Relaxed structures from a DFT study of Ni(CH2CHCH2)2 adsorbed on Ni(111)

They can include metastable forms and reference structures, such as a clean host or a free molecule. Learned potentials proposed many of the starting structures, and made any amorphous part.

A slab (C6H10Ni65, net moment 38.3 μB), relaxed in rev-vdW-DF2 with the first 32 atoms held:
81
Lattice="9.8909 0 0 -4.9455 8.5658 0 0 0 22.5" pbc="T T F"
Ni 0 0 6
Ni 2.473 0 6
Ni 4.946 0 6
Ni 7.418 0 6
Ni -1.236 2.141 6
Ni 1.236 2.141 6
Ni 3.709 2.141 6
Ni 6.182 2.141 6
Ni -2.473 4.283 6
Ni 0 4.283 6
Ni 2.473 4.283 6
Ni 4.946 4.283 6
Ni -3.709 6.424 6
Ni -1.236 6.424 6
Ni 1.236 6.424 6
Ni 3.709 6.424 6
Ni 0 1.428 8.019
Ni 2.473 1.428 8.019
Ni 4.946 1.428 8.019
Ni 7.418 1.428 8.019
Ni -1.236 3.569 8.019
Ni 1.236 3.569 8.019
Ni 3.709 3.569 8.019
Ni 6.182 3.569 8.019
Ni -2.473 5.71 8.019
Ni 0 5.71 8.019
Ni 2.473 5.71 8.019
Ni 4.946 5.71 8.019
Ni -3.709 7.852 8.019
Ni -1.236 7.852 8.019
Ni 1.236 7.852 8.019
Ni 3.709 7.852 8.019
Ni 1.238 0.72 10.011
Ni 6.176 0.695 10.049
Ni 8.661 0.736 10.04
Ni 2.496 2.844 10.038
Ni 4.955 2.845 10.028
Ni -1.226 4.984 10.046
Ni 3.711 4.992 10.018
Ni 6.205 4.982 10.039
Ni -2.474 7.133 9.997
Ni 0.007 7.149 10.046
Ni 2.489 7.136 9.999
Ni 4.952 7.139 10.021
Ni 3.725 0.704 10.05
Ni 7.414 2.84 10.053
Ni 0.003 2.872 10.057
Ni 1.219 4.976 10.051
Ni 1.264 2.127 11.994
Ni 6.172 2.091 12.046
Ni 2.498 4.276 12.016
Ni 4.952 4.299 12.002
Ni -1.304 6.435 11.975
Ni 1.331 6.42 11.963
Ni 3.74 6.416 12.02
Ni 6.172 6.419 12.02
Ni -2.521 8.545 11.991
Ni 2.518 8.534 12.001
Ni -4.935 8.557 12.022
Ni -1.216 2.129 12.081
Ni 3.708 2.14 12.069
Ni 7.405 4.272 12.076
Ni -0.019 8.496 12.221
Ni 0.011 4.359 12.252
C 4.878 1.376 13.688
C -1.22 3.451 13.729
H 4.036 2.114 13.883
H -1.217 2.331 13.92
Ni 0.087 6.528 13.89
H 5.825 1.844 14.051
H -2.191 3.87 14.084
C 4.556 0.112 14.382
H 0.856 3.507 14.406
C -0.069 4.096 14.361
H 3.483 0 14.589
C 0.49 7.916 15.216
H 1.563 8.147 15.176
C -0.166 5.191 15.28
H -1.171 5.447 15.649
H 0.617 5.255 16.043
H 0.124 7.62 16.204

A slab (C6H10Ni65, net moment 38.8 μB), relaxed in rev-vdW-DF2 with the first 32 atoms held:
81
Lattice="9.8909 0 0 -4.9455 8.5658 0 0 0 22.5" pbc="T T F"
Ni 0 0 6
Ni 2.473 0 6
Ni 4.946 0 6
Ni 7.418 0 6
Ni -1.236 2.141 6
Ni 1.236 2.141 6
Ni 3.709 2.141 6
Ni 6.182 2.141 6
Ni -2.473 4.283 6
Ni 0 4.283 6
Ni 2.473 4.283 6
Ni 4.946 4.283 6
Ni -3.709 6.424 6
Ni -1.236 6.424 6
Ni 1.236 6.424 6
Ni 3.709 6.424 6
Ni 0 1.428 8.019
Ni 2.473 1.428 8.019
Ni 4.946 1.428 8.019
Ni 7.418 1.428 8.019
Ni -1.236 3.569 8.019
Ni 1.236 3.569 8.019
Ni 3.709 3.569 8.019
Ni 6.182 3.569 8.019
Ni -2.473 5.71 8.019
Ni 0 5.71 8.019
Ni 2.473 5.71 8.019
Ni 4.946 5.71 8.019
Ni -3.709 7.852 8.019
Ni -1.236 7.852 8.019
Ni 1.236 7.852 8.019
Ni 3.709 7.852 8.019
Ni 1.245 0.71 10.019
Ni 3.729 0.708 10.046
Ni 6.184 0.721 10.041
Ni 8.647 0.703 10.042
Ni 2.481 2.84 10.019
Ni 7.417 2.847 10.026
Ni 0.007 2.855 10.021
Ni 4.943 2.866 10.046
Ni -1.234 4.991 10.011
Ni 1.243 5.018 10.048
Ni 3.718 4.987 10.045
Ni -2.464 7.132 10.016
Ni 0.021 7.129 10.041
Ni 2.472 7.137 10.043
Ni 4.955 7.141 10.006
Ni 6.16 4.983 10.059
Ni 0.022 0.011 12.022
Ni -1.218 2.149 12.017
Ni 1.233 2.122 12.019
Ni 6.193 2.203 12.045
Ni 2.422 4.226 11.988
Ni -2.443 4.299 11.997
Ni -0.008 4.271 12.018
Ni -3.692 6.438 12.015
Ni -1.252 6.399 11.992
Ni 3.778 6.469 11.978
Ni -0.005 8.521 12.04
Ni -2.476 8.556 12.015
Ni 7.442 0.025 12.069
Ni 3.705 2.129 12.062
Ni 1.31 6.39 12.205
Ni 4.871 4.312 12.265
C 5.078 2.789 13.731
C 1.154 7.912 13.672
H 6.071 2.277 13.912
Ni 3.053 5.395 13.93
H 0.162 8.424 13.881
H 6.92 0.028 14.012
H 4.257 2.124 14.083
C 5.04 4.098 14.384
H 5.986 4.652 14.436
H 0.284 6.053 14.447
C 1.217 6.628 14.391
C 4.036 4.463 15.335
C 2.195 6.354 15.391
H 3.338 3.676 15.652
H 2.893 7.156 15.665
H 4.349 5.133 16.142
H 1.906 5.699 16.218

A slab (C6H10Ni65, net moment 38.5 μB), relaxed in rev-vdW-DF2 with the first 32 atoms held:
81
Lattice="9.8909 0 0 -4.9455 8.5658 0 0 0 22.5" pbc="T T F"
Ni 0 0 6
Ni 2.473 0 6
Ni 4.946 0 6
Ni 7.418 0 6
Ni -1.236 2.141 6
Ni 1.236 2.141 6
Ni 3.709 2.141 6
Ni 6.182 2.141 6
Ni -2.473 4.283 6
Ni 0 4.283 6
Ni 2.473 4.283 6
Ni 4.946 4.283 6
Ni -3.709 6.424 6
Ni -1.236 6.424 6
Ni 1.236 6.424 6
Ni 3.709 6.424 6
Ni 0 1.428 8.019
Ni 2.473 1.428 8.019
Ni 4.946 1.428 8.019
Ni 7.418 1.428 8.019
Ni -1.236 3.569 8.019
Ni 1.236 3.569 8.019
Ni 3.709 3.569 8.019
Ni 6.182 3.569 8.019
Ni -2.473 5.71 8.019
Ni 0 5.71 8.019
Ni 2.473 5.71 8.019
Ni 4.946 5.71 8.019
Ni -3.709 7.852 8.019
Ni -1.236 7.852 8.019
Ni 1.236 7.852 8.019
Ni 3.709 7.852 8.019
Ni 1.243 0.722 10.021
Ni 3.714 0.734 10.043
Ni 6.188 0.722 10.048
Ni 8.657 0.717 10.026
Ni 7.412 2.847 10.046
Ni 2.482 2.85 10.04
Ni -1.233 4.988 10.021
Ni 1.243 4.994 10.022
Ni 3.716 4.995 10.006
Ni 6.183 4.989 10.015
Ni -2.466 7.14 10.022
Ni 0.004 7.14 10.022
Ni 4.952 7.133 10.012
Ni 2.475 7.153 10.044
Ni 0.004 2.84 10.061
Ni 4.949 2.833 10.091
Ni -2.475 4.312 12.012
Ni -0.001 4.307 12.012
Ni 2.488 4.33 11.995
Ni 4.959 4.315 12.007
Ni -3.7 6.417 12.022
Ni -1.23 6.414 12.027
Ni 1.231 6.42 12.024
Ni 3.728 6.421 12.012
Ni -4.911 8.523 11.977
Ni -2.461 8.516 12.003
Ni -0.015 8.534 12.012
Ni 1.24 2.137 12.072
Ni -1.22 2.161 12.058
Ni 2.482 8.53 12.067
Ni 3.667 2.12 12.203
Ni 6.186 2.112 12.174
C 7.533 1.371 13.627
H 7.715 0.263 13.837
H 8.536 1.883 13.83
C 2.407 2.045 13.841
H 1.255 2.116 13.814
Ni 4.968 3.072 14.044
H 2.493 4.202 14.218
H 2.637 1.103 14.365
C 2.945 3.237 14.509
C 6.548 1.854 14.611
H 7.304 3.866 14.873
H 5.974 1.053 15.095
C 6.58 3.125 15.232
C 3.782 3.229 15.639
H 3.928 2.302 16.206
H 3.928 4.156 16.198
H 6.282 3.225 16.276

A slab (C6H10Ni65, net moment 38.3 μB), relaxed in rev-vdW-DF2 with the first 32 atoms held:
81
Lattice="9.8909 0 0 -4.9455 8.5658 0 0 0 22.5" pbc="T T F"
Ni 0 0 6
Ni 2.473 0 6
Ni 4.946 0 6
Ni 7.418 0 6
Ni -1.236 2.141 6
Ni 1.236 2.141 6
Ni 3.709 2.141 6
Ni 6.182 2.141 6
Ni -2.473 4.283 6
Ni 0 4.283 6
Ni 2.473 4.283 6
Ni 4.946 4.283 6
Ni -3.709 6.424 6
Ni -1.236 6.424 6
Ni 1.236 6.424 6
Ni 3.709 6.424 6
Ni 0 1.428 8.019
Ni 2.473 1.428 8.019
Ni 4.946 1.428 8.019
Ni 7.418 1.428 8.019
Ni -1.236 3.569 8.019
Ni 1.236 3.569 8.019
Ni 3.709 3.569 8.019
Ni 6.182 3.569 8.019
Ni -2.473 5.71 8.019
Ni 0 5.71 8.019
Ni 2.473 5.71 8.019
Ni 4.946 5.71 8.019
Ni -3.709 7.852 8.019
Ni -1.236 7.852 8.019
Ni 1.236 7.852 8.019
Ni 3.709 7.852 8.019
Ni 1.259 0.703 10.038
Ni 3.719 0.704 10.028
Ni 4.969 2.841 10.039
Ni 7.429 2.843 10.046
Ni 2.475 2.85 10.018
Ni -1.229 5.008 10.046
Ni 1.253 4.995 9.999
Ni 3.716 4.998 10.021
Ni 6.181 4.992 9.997
Ni -0.005 7.119 10.049
Ni 4.947 7.144 10.011
Ni 2.479 7.161 10.04
Ni 6.178 0.699 10.053
Ni 8.658 0.731 10.057
Ni -0.017 2.835 10.051
Ni -2.456 7.128 10.05
Ni 1.261 2.135 12.016
Ni 3.715 2.158 12.002
Ni 0.095 4.279 11.963
Ni 2.504 4.275 12.02
Ni 4.936 4.278 12.02
Ni 7.351 4.294 11.975
Ni 1.281 6.393 12.001
Ni 3.72 6.416 12.022
Ni 6.134 6.404 11.991
Ni -0.01 8.516 12.045
Ni -4.917 8.552 11.995
Ni 2.472 -0.001 12.069
Ni 6.168 2.131 12.076
Ni 2.493 8.554 12.081
Ni -1.255 6.355 12.222
Ni -1.225 2.218 12.251
C 7.435 1.314 13.728
C -1.303 7.802 13.687
H 7.441 0.195 13.921
Ni -1.15 4.385 13.891
H -2.144 8.541 13.883
H 6.463 1.731 14.081
H -0.356 8.269 14.051
H -0.381 1.378 14.411
C 8.583 1.963 14.364
C -1.626 6.538 14.381
H -2.699 6.427 14.587
C -0.747 5.775 15.215
H 0.326 6.005 15.174
C -1.414 3.055 15.286
H 7.469 3.309 15.648
H -0.635 3.12 16.053
H -1.114 5.482 16.203

A slab (C6H10Ni65, net moment 38.3 μB), relaxed in rev-vdW-DF2 with the first 32 atoms held:
81
Lattice="9.8909 0 0 -4.9455 8.5658 0 0 0 22.5" pbc="T T F"
Ni 0 0 6
Ni 2.473 0 6
Ni 4.946 0 6
Ni 7.418 0 6
Ni -1.236 2.141 6
Ni 1.236 2.141 6
Ni 3.709 2.141 6
Ni 6.182 2.141 6
Ni -2.473 4.283 6
Ni 0 4.283 6
Ni 2.473 4.283 6
Ni 4.946 4.283 6
Ni -3.709 6.424 6
Ni -1.236 6.424 6
Ni 1.236 6.424 6
Ni 3.709 6.424 6
Ni 0 1.428 8.019
Ni 2.473 1.428 8.019
Ni 4.946 1.428 8.019
Ni 7.418 1.428 8.019
Ni -1.236 3.569 8.019
Ni 1.236 3.569 8.019
Ni 3.709 3.569 8.019
Ni 6.182 3.569 8.019
Ni -2.473 5.71 8.019
Ni 0 5.71 8.019
Ni 2.473 5.71 8.019
Ni 4.946 5.71 8.019
Ni -3.709 7.852 8.019
Ni -1.236 7.852 8.019
Ni 1.236 7.852 8.019
Ni 3.709 7.852 8.019
Ni 1.242 0.709 10.024
Ni 3.715 0.708 10.011
Ni 6.187 0.708 10.012
Ni 8.659 0.709 10.023
Ni 4.952 2.849 10.011
Ni 0.007 2.851 10.022
Ni 2.478 2.87 10.049
Ni 7.426 2.87 10.048
Ni -1.231 5.002 10.039
Ni 1.245 5.001 10.04
Ni 3.713 5.003 10.025
Ni 6.193 5.003 10.024
Ni -2.461 7.134 10.035
Ni 2.472 7.133 10.037
Ni 0.005 7.113 10.08
Ni 4.951 7.123 10.063
Ni 0.009 0.025 12.024
Ni 2.493 0.029 12.007
Ni 4.954 0.03 12.002
Ni 7.415 0.029 12.008
Ni -1.223 2.126 12.03
Ni 1.242 2.126 12.03
Ni 3.726 2.127 12.021
Ni 6.186 2.127 12.021
Ni 0.011 4.234 12.002
Ni 4.959 4.236 11.964
Ni 2.488 4.244 12.073
Ni 7.428 4.243 12.074
Ni -1.257 6.383 12.134
Ni 1.277 6.385 12.136
Ni -3.712 6.454 12.063
Ni 3.732 6.453 12.064
C -2.542 5.722 13.669
C 2.569 5.707 13.662
H -3.556 6.241 13.823
H 3.573 6.237 13.832
H 2.771 4.603 13.854
H 7.158 4.621 13.87
Ni 0.007 7.228 13.947
C -1.61 6.208 14.705
C 1.615 6.165 14.688
H -2.211 8.292 14.8
H 2.219 8.244 14.859
H 1.116 5.349 15.226
C -1.542 7.525 15.205
C 1.541 7.466 15.23
H -1.127 5.408 15.28
H 1.164 7.607 16.244
H -1.177 7.698 16.22
